Relaxed structures from a DFT study of the etch step *AlCl2 + *Cl → AlCl3(g) (the Al is an adatom, and takes Cl from the terrace) on Al(111) with 5.4 Cl per nm² on its terrace

They can include metastable forms and reference structures, such as a clean host or a free molecule. Learned potentials proposed many of the starting structures, and made any amorphous part.

A slab (Al65Cl8), relaxed in r2SCAN+rVV10 with the first 32 atoms held:
73
Lattice="11.281 0 0 -5.6405 9.7696 0 0 0 22.5" pbc="T T F"
Al 0 1.628 6
Al 2.82 1.628 6
Al 5.641 1.628 6
Al 8.461 1.628 6
Al -1.41 4.071 6
Al 1.41 4.071 6
Al 4.23 4.071 6
Al 7.051 4.071 6
Al -2.82 6.513 6
Al 0 6.513 6
Al 2.82 6.513 6
Al 5.641 6.513 6
Al -4.23 8.956 6
Al -1.41 8.956 6
Al 1.41 8.956 6
Al 4.23 8.956 6
Al 1.41 0.814 8.303
Al 4.23 0.814 8.303
Al 7.051 0.814 8.303
Al 9.871 0.814 8.303
Al 0 3.257 8.303
Al 2.82 3.257 8.303
Al 5.64 3.257 8.303
Al 8.461 3.257 8.303
Al -1.41 5.699 8.303
Al 1.41 5.699 8.303
Al 4.23 5.699 8.303
Al 7.051 5.699 8.303
Al -2.82 8.141 8.303
Al 0 8.141 8.303
Al 2.82 8.141 8.303
Al 5.641 8.141 8.303
Al 0.002 0.045 10.552
Al 5.664 0.007 10.578
Al -1.378 2.446 10.575
Al 1.407 2.42 10.561
Al 4.242 2.408 10.63
Al 7.036 2.475 10.594
Al -0.016 4.903 10.621
Al 2.832 4.891 10.565
Al 5.668 4.899 10.595
Al 8.46 4.854 10.566
Al -1.431 7.298 10.585
Al 4.243 7.325 10.563
Al 7.031 7.34 10.582
Al 1.382 7.365 10.583
Al -2.8 9.758 10.608
Al 2.783 9.761 10.563
Al 8.46 1.631 12.802
Al 1.471 4.029 12.781
Al 4.251 4.096 12.801
Al -2.944 6.451 12.78
Al 2.753 6.547 12.791
Al -1.348 8.859 12.793
Al -4.289 9.026 12.831
Al 4.208 8.99 12.774
Al 2.815 1.621 12.929
Al 5.646 1.61 12.938
Al -1.39 4.054 12.923
Al 0.014 6.484 12.942
Al 5.587 6.564 12.985
Al 0.01 1.652 13.218
Al 7.031 4.064 13.177
Al 1.405 8.965 13.227
Cl -2.874 8.139 14.707
Cl 4.144 1.505 14.891
Cl -0.723 5.388 14.897
Al 3.609 5.413 15.022
Cl 7.167 3.727 15.331
Cl 0.017 1.587 15.389
Cl 1.455 8.843 15.398
Cl 5.313 6.758 15.497
Cl 2.639 4.689 16.719

A slab (Al65Cl8), relaxed in r2SCAN+rVV10 with the first 32 atoms held:
73
Lattice="11.281 0 0 -5.6405 9.7696 0 0 0 22.5" pbc="T T F"
Al 0 1.628 6
Al 2.82 1.628 6
Al 5.641 1.628 6
Al 8.461 1.628 6
Al -1.41 4.071 6
Al 1.41 4.071 6
Al 4.23 4.071 6
Al 7.051 4.071 6
Al -2.82 6.513 6
Al 0 6.513 6
Al 2.82 6.513 6
Al 5.641 6.513 6
Al -4.23 8.956 6
Al -1.41 8.956 6
Al 1.41 8.956 6
Al 4.23 8.956 6
Al 1.41 0.814 8.303
Al 4.23 0.814 8.303
Al 7.051 0.814 8.303
Al 9.871 0.814 8.303
Al 0 3.257 8.303
Al 2.82 3.257 8.303
Al 5.64 3.257 8.303
Al 8.461 3.257 8.303
Al -1.41 5.699 8.303
Al 1.41 5.699 8.303
Al 4.23 5.699 8.303
Al 7.051 5.699 8.303
Al -2.82 8.141 8.303
Al 0 8.141 8.303
Al 2.82 8.141 8.303
Al 5.641 8.141 8.303
Al 1.427 2.439 10.537
Al -1.397 7.335 10.525
Al 4.236 7.314 10.533
Al 2.764 0.019 10.569
Al 5.651 0.01 10.569
Al 4.228 2.401 10.599
Al 7.029 2.418 10.598
Al 9.843 2.449 10.595
Al 8.464 4.849 10.609
Al -0.05 4.883 10.583
Al 2.817 4.879 10.567
Al 5.686 4.886 10.623
Al 1.376 7.328 10.616
Al 7.036 7.339 10.617
Al 5.63 9.73 10.607
Al 2.828 9.764 10.628
Al 0.07 1.666 12.731
Al -2.716 6.571 12.74
Al -1.486 9.071 12.733
Al 4.243 4.049 12.762
Al 1.372 4.148 12.77
Al 2.879 6.479 12.817
Al 8.465 1.606 12.947
Al 7.093 4.03 12.938
Al 1.379 8.92 12.879
Al 0.004 6.522 12.951
Al 5.645 6.503 12.965
Al 4.218 8.878 12.954
Al 5.641 1.61 13.149
Al 2.784 1.683 13.096
Al -4.257 8.955 13.139
Al -1.409 4.071 13.167
Cl 9.306 0.377 14.888
Cl 6.522 5.319 14.866
Cl 0.517 7.773 14.89
Al 2.815 4.177 14.991
Cl 5.985 1.731 15.306
Cl -1.19 4.116 15.339
Cl -4.192 8.713 15.307
Cl 2.53 2.063 15.572
Cl 3.015 5.455 16.633

A slab (Al65Cl8), relaxed in r2SCAN+rVV10 with the first 32 atoms held:
73
Lattice="11.281 0 0 -5.6405 9.7696 0 0 0 22.5" pbc="T T F"
Al 0 1.628 6
Al 2.82 1.628 6
Al 5.641 1.628 6
Al 8.461 1.628 6
Al -1.41 4.071 6
Al 1.41 4.071 6
Al 4.23 4.071 6
Al 7.051 4.071 6
Al -2.82 6.513 6
Al 0 6.513 6
Al 2.82 6.513 6
Al 5.641 6.513 6
Al -4.23 8.956 6
Al -1.41 8.956 6
Al 1.41 8.956 6
Al 4.23 8.956 6
Al 1.41 0.814 8.303
Al 4.23 0.814 8.303
Al 7.051 0.814 8.303
Al 9.871 0.814 8.303
Al 0 3.257 8.303
Al 2.82 3.257 8.303
Al 5.64 3.257 8.303
Al 8.461 3.257 8.303
Al -1.41 5.699 8.303
Al 1.41 5.699 8.303
Al 4.23 5.699 8.303
Al 7.051 5.699 8.303
Al -2.82 8.141 8.303
Al 0 8.141 8.303
Al 2.82 8.141 8.303
Al 5.641 8.141 8.303
Al 5.635 4.883 10.524
Al 2.789 0.009 10.58
Al 5.683 0.006 10.569
Al 1.439 2.445 10.553
Al 4.261 2.402 10.595
Al 7.049 2.412 10.608
Al 9.831 2.463 10.581
Al -2.795 4.902 10.613
Al 0.022 4.874 10.56
Al 2.824 4.862 10.613
Al -4.192 7.317 10.583
Al -1.404 7.291 10.576
Al 1.405 7.332 10.638
Al 4.236 7.343 10.576
Al 5.642 9.739 10.571
Al 2.848 9.753 10.588
Al -0.042 1.655 12.681
Al 6.949 4.133 12.749
Al -1.431 8.964 12.679
Al 4.223 4.015 12.841
Al 2.859 6.499 12.824
Al 5.65 6.556 12.798
Al 2.814 1.628 12.928
Al 8.439 1.62 12.929
Al -1.403 4.109 12.932
Al -4.244 8.956 12.921
Al 1.433 8.963 12.942
Al 1.38 4.044 13.01
Al 0.001 6.492 12.952
Al 5.642 1.601 13.14
Al -2.816 6.525 13.13
Al 4.245 8.966 13.149
Cl 2.039 0.48 14.876
Cl 9.043 2.963 14.861
Cl 0.568 7.78 14.895
Al 3.368 5.083 15.079
Cl 5.538 1.695 15.317
Cl -2.971 6.586 15.3
Cl 4.119 9.1 15.317
Cl 1.415 4.113 15.54
Cl 4.44 5.581 16.792

A slab (Al64Cl5), relaxed in r2SCAN+rVV10 with the first 32 atoms held:
69
Lattice="11.281 0 0 -5.6405 9.7696 0 0 0 22.5" pbc="T T F"
Al 0 1.628 6
Al 2.82 1.628 6
Al 5.641 1.628 6
Al 8.461 1.628 6
Al -1.41 4.071 6
Al 1.41 4.071 6
Al 4.23 4.071 6
Al 7.051 4.071 6
Al -2.82 6.513 6
Al 0 6.513 6
Al 2.82 6.513 6
Al 5.641 6.513 6
Al -4.23 8.956 6
Al -1.41 8.956 6
Al 1.41 8.956 6
Al 4.23 8.956 6
Al 1.41 0.814 8.303
Al 4.23 0.814 8.303
Al 7.051 0.814 8.303
Al 9.871 0.814 8.303
Al 0 3.257 8.303
Al 2.82 3.257 8.303
Al 5.64 3.257 8.303
Al 8.461 3.257 8.303
Al -1.41 5.699 8.303
Al 1.41 5.699 8.303
Al 4.23 5.699 8.303
Al 7.051 5.699 8.303
Al -2.82 8.141 8.303
Al 0 8.141 8.303
Al 2.82 8.141 8.303
Al 5.641 8.141 8.303
Al 1.437 2.425 10.548
Al 2.83 4.868 10.546
Al 5.651 4.879 10.521
Al 4.25 7.328 10.545
Al -5.612 9.755 10.547
Al 2.796 0.014 10.587
Al 5.678 0.004 10.586
Al 8.46 0.002 10.559
Al 4.259 2.402 10.604
Al 7.056 2.416 10.621
Al 9.831 2.465 10.602
Al -2.794 4.893 10.622
Al -0.001 4.884 10.559
Al -4.181 7.322 10.603
Al -1.395 7.293 10.585
Al 1.398 7.336 10.641
Al -0.027 1.643 12.698
Al -1.433 8.968 12.71
Al 1.406 4.057 12.849
Al 4.195 4.063 12.832
Al 6.951 4.129 12.764
Al 2.876 6.481 12.781
Al 5.63 6.548 12.83
Al 4.237 8.967 12.846
Al 2.8 1.646 12.958
Al 8.456 1.593 12.971
Al -1.38 4.092 12.972
Al 0.029 6.472 12.982
Al -4.257 8.961 12.954
Al 1.46 8.951 12.99
Al 5.638 1.616 13.154
Al -2.81 6.521 13.158
Cl 1.954 0.502 14.928
Cl 9.073 2.908 14.912
Cl 0.685 7.756 14.945
Cl 5.509 1.707 15.333
Cl -2.915 6.584 15.338

A slab (Al65Cl8), relaxed in r2SCAN+rVV10 with the first 32 atoms held:
73
Lattice="11.281 0 0 -5.6405 9.7696 0 0 0 22.5" pbc="T T F"
Al 0 1.628 6
Al 2.82 1.628 6
Al 5.641 1.628 6
Al 8.461 1.628 6
Al -1.41 4.071 6
Al 1.41 4.071 6
Al 4.23 4.071 6
Al 7.051 4.071 6
Al -2.82 6.513 6
Al 0 6.513 6
Al 2.82 6.513 6
Al 5.641 6.513 6
Al -4.23 8.956 6
Al -1.41 8.956 6
Al 1.41 8.956 6
Al 4.23 8.956 6
Al 1.41 0.814 8.303
Al 4.23 0.814 8.303
Al 7.051 0.814 8.303
Al 9.871 0.814 8.303
Al 0 3.257 8.303
Al 2.82 3.257 8.303
Al 5.64 3.257 8.303
Al 8.461 3.257 8.303
Al -1.41 5.699 8.303
Al 1.41 5.699 8.303
Al 4.23 5.699 8.303
Al 7.051 5.699 8.303
Al -2.82 8.141 8.303
Al 0 8.141 8.303
Al 2.82 8.141 8.303
Al 5.641 8.141 8.303
Al 9.823 2.418 10.543
Al 1.388 2.469 10.515
Al 1.426 7.302 10.548
Al 4.233 7.292 10.535
Al 5.608 0.025 10.609
Al 8.457 0.027 10.55
Al 7.054 2.434 10.573
Al 4.238 2.452 10.573
Al -2.833 4.92 10.575
Al 0.016 4.896 10.576
Al 2.811 4.886 10.645
Al -4.203 7.326 10.629
Al -1.382 7.322 10.61
Al -5.603 9.732 10.553
Al -2.824 9.74 10.567
Al 5.659 4.882 10.654
Al -0.045 1.589 12.735
Al 2.718 1.655 12.692
Al -1.442 4.01 12.724
Al 1.459 8.939 12.742
Al 4.252 8.935 12.758
Al 4.183 4.024 12.922
Al 7.075 4.024 12.924
Al 5.635 6.519 12.859
Al -2.693 6.588 12.925
Al -1.393 9.025 12.893
Al 5.656 1.652 12.952
Al 1.333 4.059 13.017
Al 0.072 6.537 12.968
Al 2.842 6.513 13.08
Al -4.209 8.959 13.136
Al 8.462 1.585 13.185
Cl 6.813 5.417 14.825
Cl 4.84 0.497 14.885
Cl -1.12 6.529 14.974
Cl -4.35 9.051 15.308
Cl 8.502 1.643 15.361
Al 3.409 4.413 15.4
Cl 1.284 3.699 15.46
Cl 3.046 6.628 15.538
Cl 4.452 3.702 17.067

A slab (Al65Cl8), relaxed in r2SCAN+rVV10 with the first 32 atoms held:
73
Lattice="11.281 0 0 -5.6405 9.7696 0 0 0 22.5" pbc="T T F"
Al 0 1.628 6
Al 2.82 1.628 6
Al 5.641 1.628 6
Al 8.461 1.628 6
Al -1.41 4.071 6
Al 1.41 4.071 6
Al 4.23 4.071 6
Al 7.051 4.071 6
Al -2.82 6.513 6
Al 0 6.513 6
Al 2.82 6.513 6
Al 5.641 6.513 6
Al -4.23 8.956 6
Al -1.41 8.956 6
Al 1.41 8.956 6
Al 4.23 8.956 6
Al 1.41 0.814 8.303
Al 4.23 0.814 8.303
Al 7.051 0.814 8.303
Al 9.871 0.814 8.303
Al 0 3.257 8.303
Al 2.82 3.257 8.303
Al 5.64 3.257 8.303
Al 8.461 3.257 8.303
Al -1.41 5.699 8.303
Al 1.41 5.699 8.303
Al 4.23 5.699 8.303
Al 7.051 5.699 8.303
Al -2.82 8.141 8.303
Al 0 8.141 8.303
Al 2.82 8.141 8.303
Al 5.641 8.141 8.303
Al 7.048 2.439 10.546
Al 9.858 2.43 10.53
Al 1.424 2.465 10.506
Al 4.205 7.33 10.531
Al 5.61 0.002 10.593
Al 8.488 0.02 10.596
Al 4.257 2.435 10.581
Al 0.03 4.896 10.583
Al 2.822 4.884 10.65
Al 5.653 4.875 10.597
Al 8.436 4.898 10.629
Al -4.204 7.336 10.596
Al -1.39 7.305 10.606
Al 1.407 7.285 10.554
Al -2.819 9.726 10.59
Al 5.661 9.728 10.568
Al 0.033 1.64 12.691
Al 2.775 1.658 12.698
Al 5.562 6.592 12.728
Al 1.405 8.906 12.705
Al -1.383 4.019 12.761
Al 4.275 4.056 12.916
Al -2.828 6.521 12.938
Al -1.414 8.95 12.937
Al 4.213 9.002 12.896
Al 5.68 1.628 12.955
Al 8.453 1.639 12.976
Al 7.061 4.021 12.978
Al 1.405 4.073 13.045
Al -0.013 6.493 13.146
Al 2.805 6.538 13.057
Al -4.24 8.975 13.147
Cl 4.86 0.573 14.894
Cl 7.531 5.313 14.892
Cl 9.1 0.564 14.954
Cl -0.42 6.729 15.288
Cl -4.278 9.044 15.32
Al 3.555 4.45 15.393
Cl 1.468 3.65 15.495
Cl 3.172 6.647 15.523
Cl 4.711 3.783 17.006

A slab (Al65Cl8), relaxed in r2SCAN+rVV10 with the first 32 atoms held:
73
Lattice="11.281 0 0 -5.6405 9.7696 0 0 0 22.5" pbc="T T F"
Al 0 1.628 6
Al 2.82 1.628 6
Al 5.641 1.628 6
Al 8.461 1.628 6
Al -1.41 4.071 6
Al 1.41 4.071 6
Al 4.23 4.071 6
Al 7.051 4.071 6
Al -2.82 6.513 6
Al 0 6.513 6
Al 2.82 6.513 6
Al 5.641 6.513 6
Al -4.23 8.956 6
Al -1.41 8.956 6
Al 1.41 8.956 6
Al 4.23 8.956 6
Al 1.41 0.814 8.303
Al 4.23 0.814 8.303
Al 7.051 0.814 8.303
Al 9.871 0.814 8.303
Al 0 3.257 8.303
Al 2.82 3.257 8.303
Al 5.64 3.257 8.303
Al 8.461 3.257 8.303
Al -1.41 5.699 8.303
Al 1.41 5.699 8.303
Al 4.23 5.699 8.303
Al 7.051 5.699 8.303
Al -2.82 8.141 8.303
Al 0 8.141 8.303
Al 2.82 8.141 8.303
Al 5.641 8.141 8.303
Al 8.462 0.03 10.544
Al 9.846 2.427 10.544
Al 1.414 2.469 10.515
Al 4.209 7.311 10.514
Al 5.614 0.004 10.608
Al 4.256 2.434 10.587
Al 7.068 2.433 10.573
Al 0.035 4.899 10.577
Al 2.822 4.884 10.644
Al 5.661 4.866 10.586
Al 8.444 4.905 10.608
Al -4.193 7.338 10.591
Al -1.378 7.309 10.6
Al 1.414 7.29 10.577
Al -5.593 9.743 10.553
Al -2.811 9.733 10.591
Al -0.026 1.614 12.742
Al 2.735 1.658 12.703
Al -1.385 4.043 12.741
Al 5.572 6.572 12.703
Al 1.447 8.948 12.741
Al 4.23 8.985 12.74
Al 5.675 1.638 12.938
Al 7.06 4.037 12.94
Al 4.26 4.054 12.908
Al -2.814 6.525 12.931
Al -1.417 8.943 12.931
Al 1.393 4.065 13.054
Al 0.005 6.511 13.131
Al 2.817 6.531 13.053
Al -4.237 8.959 13.122
Al 8.477 1.619 13.171
Cl 4.763 0.58 14.854
Cl 7.524 5.356 14.856
Cl 8.464 1.629 15.345
Cl -0.417 6.751 15.271
Cl -4.389 9.049 15.29
Al 3.551 4.464 15.387
Cl 1.462 3.676 15.499
Cl 3.187 6.669 15.497
Cl 4.72 3.793 16.985
